Relaxed structures from a DFT study of TiCl4 adsorbed on GaN(0001), with NH2 on three in four of the top Ga atoms and NH3 on the rest

They can include metastable forms and reference structures, such as a clean host or a free molecule. Learned potentials proposed many of the starting structures, and made any amorphous part.

A slab (Cl4Ga48H36N60Ti), relaxed in r2SCAN+rVV10 with the first 57 atoms held:
149
Lattice="11.0056 0 0 -5.5028 9.5311 0 0 0 33" pbc="T T F"
H 1.828 0.011 5
H -0.904 1.588 5
H 1.828 3.165 5
H 7.331 3.188 5
H 4.598 4.766 5
H 7.33 6.342 5
H 1.827 6.365 5
H -0.904 7.942 5
H 1.828 9.52 5
N 7.339 0.003 6.02
N 4.586 1.588 5.954
N 10.085 1.588 6.02
N 1.836 3.18 6.02
N 7.339 3.174 6.02
N -0.917 4.766 5.954
N 4.582 4.766 6.02
N -3.667 6.357 6.02
N 1.836 6.351 6.02
N -0.921 7.942 6.02
N 4.586 7.943 5.954
N -3.667 9.528 6.02
Ga 3.708 0.068 6.603
Ga 0.917 1.588 6.64
Ga 6.341 1.589 6.604
Ga 3.708 3.109 6.603
Ga -1.795 3.245 6.604
Ga 0.839 4.766 6.603
Ga 6.42 4.766 6.64
Ga -1.795 6.286 6.603
Ga 3.708 6.422 6.603
Ga 0.917 7.943 6.64
Ga 6.342 7.943 6.603
Ga 3.708 9.463 6.604
N 3.668 0 8.56
N 9.171 0 8.56
N 0.917 1.589 8.56
N 6.42 1.589 8.56
N -1.834 3.177 8.56
N 3.668 3.177 8.56
N 0.917 4.766 8.56
N 6.42 4.766 8.56
N -1.834 6.354 8.56
N 3.668 6.354 8.56
N -4.586 7.943 8.56
N 0.917 7.943 8.56
Ga 1.834 0 9.198
Ga 7.337 0 9.198
Ga -0.917 1.589 9.198
Ga 4.586 1.589 9.198
Ga 1.834 3.177 9.198
Ga 7.337 3.177 9.198
Ga -0.917 4.766 9.198
Ga 4.586 4.766 9.198
Ga -3.668 6.354 9.198
Ga 1.834 6.354 9.198
Ga -0.917 7.943 9.198
Ga 4.586 7.943 9.198
N 1.836 0.003 11.144
N -0.912 1.586 11.137
N 4.586 1.586 11.145
N 1.83 3.172 11.137
N 7.337 3.183 11.137
N -0.919 4.766 11.147
N 4.592 4.765 11.136
N 1.832 6.36 11.136
N 7.334 6.354 11.144
N -0.915 7.94 11.145
N 4.588 7.944 11.146
N 1.829 9.528 11.137
Ga 9.165 0.005 11.779
Ga 0.917 1.587 11.803
Ga 6.427 1.593 11.78
Ga 3.664 3.181 11.776
Ga 9.171 3.169 11.782
Ga 0.923 4.767 11.779
Ga 6.422 4.766 11.803
Ga 3.666 6.348 11.777
Ga -1.84 6.356 11.793
Ga -4.581 7.946 11.791
Ga 0.916 7.943 11.803
Ga -1.833 9.525 11.792
N 9.157 0.006 13.719
N 0.917 1.585 13.743
N 6.431 1.601 13.72
N 3.663 3.184 13.713
N 9.175 3.161 13.723
N 0.928 4.769 13.718
N 6.422 4.767 13.742
N 3.665 6.345 13.715
N -1.845 6.35 13.747
N 0.915 7.943 13.743
N -4.583 7.953 13.745
N -1.825 9.523 13.746
Ga 4.592 1.602 14.286
Ga -0.909 4.753 14.287
Ga 4.571 7.942 14.282
Ga 1.844 0.013 14.405
Ga 7.325 0.005 14.391
Ga 10.094 1.575 14.399
Ga 1.833 3.178 14.391
Ga 7.346 3.188 14.398
Ga 4.585 4.761 14.391
Ga 1.839 6.358 14.396
Ga 7.319 6.355 14.408
Ga -0.909 7.927 14.408
N 7.179 0.069 16.3
N 1.986 0.159 16.308
N 10.103 1.409 16.313
N 4.643 1.694 16.277
N 1.731 3.186 16.302
N 7.476 3.272 16.312
N -0.865 4.648 16.276
N 4.615 4.659 16.301
N 1.892 6.411 16.318
N 7.115 6.399 16.31
N -0.848 7.726 16.31
N 4.465 7.944 16.271
H 4.688 2.699 16.539
H -0.021 4.102 16.539
H 3.579 7.481 16.543
H 5.483 1.179 16.59
H 1.838 2.207 16.582
H -1.734 4.176 16.582
H 5.4 5.247 16.593
H 0.984 6.803 16.587
H 5.252 7.407 16.645
H 4.491 8.929 16.584
H 8.038 0.43 16.707
H 3.785 1.28 16.65
H -0.07 1.86 16.682
H 9.345 1.959 16.708
H 7.372 2.338 16.701
H 2.545 3.634 16.712
H 6.667 3.766 16.679
H 3.812 5.137 16.698
H 1.845 5.459 16.674
H -0.792 5.591 16.664
H -3.655 7.296 16.717
H -1.741 7.465 16.711
H 1.629 8.653 16.663
H -2.849 9.04 16.704
H 1.12 0.079 16.83
H 7.605 5.679 16.829
H -0.484 8.512 16.837
Cl 0.94 4.848 19.346
Cl 4.221 6.329 19.364
Cl 1.29 8.423 19.456
Ti 2.157 6.514 20.037
Cl 2.178 6.44 22.208

A slab (Cl4Ga48H36N60Ti), relaxed in r2SCAN+rVV10 with the first 57 atoms held:
149
Lattice="11.0056 0 0 -5.5028 9.5311 0 0 0 33" pbc="T T F"
H 1.828 0.011 5
H -0.904 1.588 5
H 1.828 3.165 5
H 7.331 3.188 5
H 4.598 4.766 5
H 7.33 6.342 5
H 1.827 6.365 5
H -0.904 7.942 5
H 1.828 9.52 5
N 7.339 0.003 6.02
N 4.586 1.588 5.954
N 10.085 1.588 6.02
N 1.836 3.18 6.02
N 7.339 3.174 6.02
N -0.917 4.766 5.954
N 4.582 4.766 6.02
N -3.667 6.357 6.02
N 1.836 6.351 6.02
N -0.921 7.942 6.02
N 4.586 7.943 5.954
N -3.667 9.528 6.02
Ga 3.708 0.068 6.603
Ga 0.917 1.588 6.64
Ga 6.341 1.589 6.604
Ga 3.708 3.109 6.603
Ga -1.795 3.245 6.604
Ga 0.839 4.766 6.603
Ga 6.42 4.766 6.64
Ga -1.795 6.286 6.603
Ga 3.708 6.422 6.603
Ga 0.917 7.943 6.64
Ga 6.342 7.943 6.603
Ga 3.708 9.463 6.604
N 3.668 0 8.56
N 9.171 0 8.56
N 0.917 1.589 8.56
N 6.42 1.589 8.56
N -1.834 3.177 8.56
N 3.668 3.177 8.56
N 0.917 4.766 8.56
N 6.42 4.766 8.56
N -1.834 6.354 8.56
N 3.668 6.354 8.56
N -4.586 7.943 8.56
N 0.917 7.943 8.56
Ga 1.834 0 9.198
Ga 7.337 0 9.198
Ga -0.917 1.589 9.198
Ga 4.586 1.589 9.198
Ga 1.834 3.177 9.198
Ga 7.337 3.177 9.198
Ga -0.917 4.766 9.198
Ga 4.586 4.766 9.198
Ga -3.668 6.354 9.198
Ga 1.834 6.354 9.198
Ga -0.917 7.943 9.198
Ga 4.586 7.943 9.198
N 1.835 0.004 11.145
N -0.912 1.585 11.138
N 4.586 1.587 11.147
N 1.83 3.171 11.136
N 7.337 3.183 11.138
N -0.919 4.766 11.146
N 4.592 4.765 11.136
N 1.831 6.36 11.136
N 7.333 6.355 11.144
N -0.915 7.94 11.145
N 4.587 7.945 11.147
N 1.829 9.528 11.138
Ga 9.164 0.004 11.784
Ga 0.916 1.587 11.806
Ga 6.427 1.592 11.782
Ga 3.664 3.182 11.777
Ga 9.172 3.168 11.782
Ga 0.923 4.766 11.776
Ga 6.421 4.766 11.802
Ga 3.667 6.349 11.777
Ga -1.84 6.355 11.791
Ga -4.582 7.947 11.792
Ga 0.917 7.944 11.803
Ga -1.833 9.526 11.792
N 9.154 0.005 13.726
N 0.916 1.585 13.746
N 6.431 1.6 13.724
N 3.662 3.186 13.714
N 9.176 3.161 13.723
N 0.926 4.766 13.714
N 6.421 4.769 13.741
N -1.846 6.348 13.743
N 3.665 6.345 13.714
N 0.915 7.944 13.743
N -4.584 7.955 13.746
N -1.826 9.524 13.746
Ga 4.591 1.603 14.286
Ga -0.909 4.753 14.287
Ga 4.571 7.941 14.287
Ga 1.845 0.014 14.409
Ga 7.32 0.004 14.4
Ga 10.092 1.575 14.403
Ga 1.832 3.179 14.395
Ga 7.346 3.19 14.394
Ga 4.585 4.763 14.392
Ga 1.837 6.354 14.389
Ga 7.32 6.356 14.405
Ga -0.911 7.924 14.403
N 7.188 0.059 16.322
N 1.992 0.162 16.311
N 10.104 1.413 16.318
N 4.642 1.708 16.274
N 1.735 3.198 16.307
N 7.48 3.281 16.304
N -0.852 4.66 16.278
N 4.624 4.67 16.305
N 1.903 6.426 16.3
N 7.121 6.404 16.308
N -0.838 7.725 16.301
N 4.47 7.934 16.279
H 4.689 2.714 16.533
H -0.006 4.116 16.539
H 3.58 7.469 16.542
H 5.476 1.195 16.599
H 1.843 2.221 16.591
H -1.719 4.191 16.589
H 5.416 5.253 16.586
H -0.779 5.61 16.649
H 1.003 6.818 16.588
H 5.26 7.397 16.647
H 4.494 8.917 16.596
H 8.056 0.435 16.699
H 3.786 1.299 16.654
H -0.064 1.856 16.684
H 9.354 1.971 16.718
H 7.396 2.348 16.697
H 2.556 3.647 16.703
H 6.666 3.762 16.679
H 3.825 5.155 16.704
H 1.886 5.491 16.698
H -3.64 7.303 16.705
H -1.727 7.487 16.722
H 1.683 8.632 16.662
H -2.834 9.053 16.708
H 1.131 0.079 16.839
H 7.618 5.686 16.824
H -0.454 8.512 16.812
Cl 2.348 7.942 19.379
Cl -0.885 9.52 19.366
Cl 7.606 1.986 19.481
Ti 6.683 0.107 20.07
Cl 6.636 0.038 22.239

A slab (Cl4Ga48H36N60Ti), relaxed in r2SCAN+rVV10 with the first 57 atoms held:
149
Lattice="11.0056 0 0 -5.5028 9.5311 0 0 0 33" pbc="T T F"
H 1.828 0.011 5
H -0.904 1.588 5
H 1.828 3.165 5
H 7.331 3.188 5
H 4.598 4.766 5
H 7.33 6.342 5
H 1.827 6.365 5
H -0.904 7.942 5
H 1.828 9.52 5
N 7.339 0.003 6.02
N 4.586 1.588 5.954
N 10.085 1.588 6.02
N 1.836 3.18 6.02
N 7.339 3.174 6.02
N -0.917 4.766 5.954
N 4.582 4.766 6.02
N -3.667 6.357 6.02
N 1.836 6.351 6.02
N -0.921 7.942 6.02
N 4.586 7.943 5.954
N -3.667 9.528 6.02
Ga 3.708 0.068 6.603
Ga 0.917 1.588 6.64
Ga 6.341 1.589 6.604
Ga 3.708 3.109 6.603
Ga -1.795 3.245 6.604
Ga 0.839 4.766 6.603
Ga 6.42 4.766 6.64
Ga -1.795 6.286 6.603
Ga 3.708 6.422 6.603
Ga 0.917 7.943 6.64
Ga 6.342 7.943 6.603
Ga 3.708 9.463 6.604
N 3.668 0 8.56
N 9.171 0 8.56
N 0.917 1.589 8.56
N 6.42 1.589 8.56
N -1.834 3.177 8.56
N 3.668 3.177 8.56
N 0.917 4.766 8.56
N 6.42 4.766 8.56
N -1.834 6.354 8.56
N 3.668 6.354 8.56
N -4.586 7.943 8.56
N 0.917 7.943 8.56
Ga 1.834 0 9.198
Ga 7.337 0 9.198
Ga -0.917 1.589 9.198
Ga 4.586 1.589 9.198
Ga 1.834 3.177 9.198
Ga 7.337 3.177 9.198
Ga -0.917 4.766 9.198
Ga 4.586 4.766 9.198
Ga -3.668 6.354 9.198
Ga 1.834 6.354 9.198
Ga -0.917 7.943 9.198
Ga 4.586 7.943 9.198
N 1.836 0.002 11.144
N -0.912 1.585 11.136
N 4.586 1.586 11.146
N 1.831 3.172 11.137
N 7.337 3.183 11.138
N -0.919 4.767 11.145
N 4.592 4.764 11.136
N 1.833 6.36 11.137
N 7.334 6.354 11.144
N -0.915 7.94 11.145
N 4.588 7.943 11.147
N 1.829 9.527 11.137
Ga 9.164 0.004 11.782
Ga 0.917 1.586 11.803
Ga 6.427 1.591 11.78
Ga 3.665 3.181 11.777
Ga 9.173 3.169 11.778
Ga 0.923 4.767 11.776
Ga 6.421 4.766 11.803
Ga 3.667 6.348 11.779
Ga -1.84 6.356 11.792
Ga -4.581 7.946 11.793
Ga 0.917 7.943 11.805
Ga -1.833 9.525 11.793
N 9.155 0.004 13.723
N 0.917 1.584 13.741
N 6.431 1.597 13.721
N 3.663 3.184 13.716
N 9.178 3.161 13.718
N 0.926 4.768 13.712
N 6.421 4.767 13.742
N -1.846 6.349 13.747
N 3.666 6.342 13.719
N 0.915 7.943 13.745
N -4.583 7.953 13.748
N -1.825 9.524 13.747
Ga 4.593 1.601 14.288
Ga -0.908 4.753 14.285
Ga 4.571 7.941 14.286
Ga 1.845 0.014 14.408
Ga 7.323 0.002 14.401
Ga 10.093 1.575 14.397
Ga 1.83 3.178 14.386
Ga 7.349 3.185 14.386
Ga 4.586 4.759 14.396
Ga 1.837 6.354 14.395
Ga 7.32 6.354 14.408
Ga -0.91 7.926 14.407
N 7.175 0.075 16.314
N 1.984 0.167 16.31
N 10.103 1.418 16.312
N 4.643 1.696 16.28
N 1.727 3.2 16.295
N 7.483 3.277 16.294
N -0.853 4.66 16.277
N 4.611 4.68 16.318
N 1.9 6.434 16.308
N 7.115 6.397 16.311
N -0.855 7.728 16.31
N 4.458 7.955 16.275
H 4.687 2.698 16.547
H -0.005 4.117 16.536
H 3.565 7.496 16.54
H 5.483 1.182 16.595
H 1.846 2.226 16.585
H -1.718 4.188 16.587
H 5.406 5.268 16.588
H 0.999 6.83 16.589
H 4.485 8.943 16.581
H 8.032 0.453 16.711
H 3.784 1.284 16.654
H -0.07 1.873 16.677
H 9.346 1.974 16.701
H 7.362 2.351 16.696
H 2.542 3.658 16.69
H 6.687 3.791 16.659
H 3.813 5.192 16.684
H 1.876 5.501 16.71
H -0.781 5.609 16.652
H -3.676 7.302 16.712
H 5.239 7.42 16.661
H -1.752 7.475 16.705
H 1.644 8.66 16.684
H -2.859 9.044 16.715
H 1.116 0.101 16.829
H 7.621 5.691 16.836
H -0.49 8.518 16.831
Cl 3.018 3.002 19.427
Cl 4.354 6.346 19.38
Cl 6.56 3.501 19.458
Ti 4.637 4.301 20.079
Cl 4.622 4.345 22.25

A slab (Cl4Ga48H36N60Ti), relaxed in r2SCAN+rVV10 with the first 57 atoms held:
149
Lattice="11.0056 0 0 -5.5028 9.5311 0 0 0 33" pbc="T T F"
H 1.828 0.011 5
H -0.904 1.588 5
H 1.828 3.165 5
H 7.331 3.188 5
H 4.598 4.766 5
H 7.33 6.342 5
H 1.827 6.365 5
H -0.904 7.942 5
H 1.828 9.52 5
N 7.339 0.003 6.02
N 4.586 1.588 5.954
N 10.085 1.588 6.02
N 1.836 3.18 6.02
N 7.339 3.174 6.02
N -0.917 4.766 5.954
N 4.582 4.766 6.02
N -3.667 6.357 6.02
N 1.836 6.351 6.02
N -0.921 7.942 6.02
N 4.586 7.943 5.954
N -3.667 9.528 6.02
Ga 3.708 0.068 6.603
Ga 0.917 1.588 6.64
Ga 6.341 1.589 6.604
Ga 3.708 3.109 6.603
Ga -1.795 3.245 6.604
Ga 0.839 4.766 6.603
Ga 6.42 4.766 6.64
Ga -1.795 6.286 6.603
Ga 3.708 6.422 6.603
Ga 0.917 7.943 6.64
Ga 6.342 7.943 6.603
Ga 3.708 9.463 6.604
N 3.668 0 8.56
N 9.171 0 8.56
N 0.917 1.589 8.56
N 6.42 1.589 8.56
N -1.834 3.177 8.56
N 3.668 3.177 8.56
N 0.917 4.766 8.56
N 6.42 4.766 8.56
N -1.834 6.354 8.56
N 3.668 6.354 8.56
N -4.586 7.943 8.56
N 0.917 7.943 8.56
Ga 1.834 0 9.198
Ga 7.337 0 9.198
Ga -0.917 1.589 9.198
Ga 4.586 1.589 9.198
Ga 1.834 3.177 9.198
Ga 7.337 3.177 9.198
Ga -0.917 4.766 9.198
Ga 4.586 4.766 9.198
Ga -3.668 6.354 9.198
Ga 1.834 6.354 9.198
Ga -0.917 7.943 9.198
Ga 4.586 7.943 9.198
N 1.836 0.003 11.144
N -0.913 1.586 11.137
N 4.587 1.586 11.146
N 1.83 3.172 11.136
N 7.337 3.183 11.138
N -0.92 4.766 11.146
N 4.593 4.765 11.136
N 1.832 6.361 11.136
N 7.334 6.354 11.145
N -0.915 7.94 11.144
N 4.587 7.944 11.147
N 1.829 9.528 11.138
Ga 9.164 0.004 11.783
Ga 0.916 1.588 11.802
Ga 6.428 1.593 11.782
Ga 3.665 3.182 11.775
Ga 9.171 3.169 11.783
Ga 0.923 4.768 11.776
Ga 6.421 4.766 11.804
Ga 3.667 6.349 11.777
Ga -1.84 6.356 11.791
Ga -4.582 7.946 11.792
Ga 0.917 7.944 11.804
Ga -1.833 9.526 11.791
N 9.156 0.005 13.724
N 0.917 1.587 13.741
N 6.433 1.599 13.723
N 3.664 3.186 13.711
N 9.175 3.161 13.725
N 0.926 4.769 13.713
N 6.422 4.767 13.743
N -1.845 6.349 13.745
N 3.665 6.345 13.714
N 0.915 7.944 13.743
N -4.584 7.955 13.747
N -1.825 9.524 13.744
Ga 4.592 1.603 14.284
Ga -0.908 4.753 14.286
Ga 4.57 7.941 14.287
Ga 1.845 0.017 14.401
Ga 7.323 0.002 14.401
Ga 10.094 1.575 14.401
Ga 1.833 3.181 14.385
Ga 7.346 3.188 14.4
Ga 4.585 4.763 14.393
Ga 1.837 6.355 14.393
Ga 7.32 6.355 14.405
Ga -0.91 7.926 14.405
N 7.178 0.073 16.315
N 1.977 0.161 16.31
N 10.107 1.409 16.315
N 4.643 1.699 16.272
N 1.738 3.196 16.296
N 7.479 3.273 16.314
N -0.851 4.657 16.278
N 4.617 4.666 16.305
N 1.901 6.428 16.305
N 7.121 6.388 16.306
N -0.851 7.728 16.306
N 4.457 7.932 16.277
H 4.687 2.704 16.535
H -0.004 4.114 16.537
H 3.562 7.468 16.535
H 5.484 1.187 16.588
H 1.84 2.218 16.577
H -1.717 4.186 16.591
H 5.41 5.247 16.588
H 1 6.824 16.588
H 4.482 8.914 16.597
H 8.04 0.442 16.709
H 3.79 1.284 16.654
H -0.06 1.849 16.684
H 9.357 1.969 16.713
H 7.378 2.339 16.703
H 2.561 3.638 16.695
H 6.669 3.765 16.682
H 3.818 5.155 16.7
H 1.877 5.492 16.698
H -0.779 5.606 16.654
H -3.66 7.28 16.729
H 5.241 7.394 16.653
H -1.743 7.471 16.71
H 1.641 8.657 16.683
H -2.867 9.022 16.689
H 1.096 0.043 16.799
H 7.612 5.665 16.821
H -0.489 8.518 16.828
Cl 4.14 0.122 19.393
Cl -4.602 8.145 19.36
Cl 1.205 2.169 19.468
Ti 2.083 0.291 20.1
Cl 2.095 0.217 22.269
